Relaxed structures: R-3c LaAlO3(0001) on P63/mmc WS2(0001)

2 cells of LaAlO3(0001) on 6 of WS2(0001), with [2-1-10] along [1-100]; the film is strained by +2.5% and +2.5% in the plane and −0.9% along its normal. The learned potential PET-MAD placed the film on the substrate, for up to three pairs of terminations. DFT then relaxed up to 6 Å on each side of the interface, with the rest of the substrate held and the rest of the film rigid, and the same atoms of each slab alone.

The strained slab of R-3c LaAlO3(0001) alone (18 Al, 18 La and 54 O atoms), relaxed in r2SCAN+rVV10:
90
Lattice="0 5.4861 0 -9.5022 0 0 0 0 33.6" pbc="T T F"
O -8.769 4.065 6.871
La -1.478 4.456 7.077
O -1.582 1.311 7.27
O -3.551 3.342 7.392
Al -3.018 1.82 8.257
Al -7.982 4.262 8.368
O -6.951 0.032 9.103
O -2.593 0.018 9.238
O -4.629 1.677 9.217
O -7.321 2.838 9.208
La -4.684 4.277 9.204
La -0.015 1.571 9.3
O -0.01 4.571 9.308
O -2.071 2.775 9.47
Al -6.296 1.527 10.158
Al -1.572 4.328 10.381
O -7.902 1.337 11.347
O -5.66 2.997 11.349
O -5.403 0.254 11.377
O -0.976 0.357 11.389
La -3.208 1.529 11.415
O -3.138 4.12 11.444
O -0.529 3.112 11.471
La -7.841 4.301 11.458
Al -9.483 1.57 12.48
Al -4.721 4.286 12.464
O -8.839 0.079 13.56
O -3.776 0.082 13.559
La -6.311 1.544 13.561
O -1.553 1.729 13.563
O -8.527 2.825 13.559
O -4.088 2.822 13.56
La -1.56 4.287 13.561
O -6.305 4.472 13.563
Al -3.142 1.546 14.64
Al -7.893 4.289 14.64
O -7.256 0.267 15.717
O -2.194 0.269 15.72
O -4.727 1.361 15.718
La -9.48 1.545 15.719
O -6.945 3.012 15.72
O -2.505 3.01 15.717
O -9.478 4.104 15.718
La -4.729 4.288 15.719
Al -6.309 1.545 16.798
Al -1.558 4.288 16.798
O -5.672 0.079 17.876
O -0.609 0.082 17.875
La -3.144 1.544 17.877
O -7.888 1.729 17.879
O -5.36 2.825 17.875
O -0.921 2.822 17.876
La -7.895 4.287 17.877
O -3.137 4.472 17.879
Al -9.476 1.546 18.956
Al -4.725 4.289 18.956
O -8.529 0.269 20.037
O -4.089 0.267 20.033
O -1.56 1.361 20.034
La -6.313 1.545 20.035
O -8.84 3.01 20.033
O -3.777 3.012 20.037
O -6.311 4.104 20.034
La -1.562 4.288 20.035
Al -3.149 1.548 21.127
Al -7.887 4.265 21.107
La -0.035 1.531 22.126
O -4.73 1.715 22.142
O -7.336 2.731 22.122
O -2.468 0.089 22.212
O -2.207 2.834 22.245
La -4.66 4.305 22.18
O -9.466 4.488 22.244
O -6.901 5.481 22.197
Al -6.297 1.51 23.2
Al -1.573 4.304 23.44
O -5.793 3.054 24.13
O -5.292 0.337 24.34
O -7.856 1.28 24.287
La -7.847 4.265 24.264
La -3.191 1.548 24.381
O -0.544 3.002 24.398
O -3.242 4.158 24.382
O -0.926 0.316 24.467
Al -9.404 1.56 25.222
Al -4.831 3.986 25.353
O -4.299 2.459 26.204
O -6.242 4.531 26.342
La -6.408 1.355 26.466
O -8.642 1.656 26.74
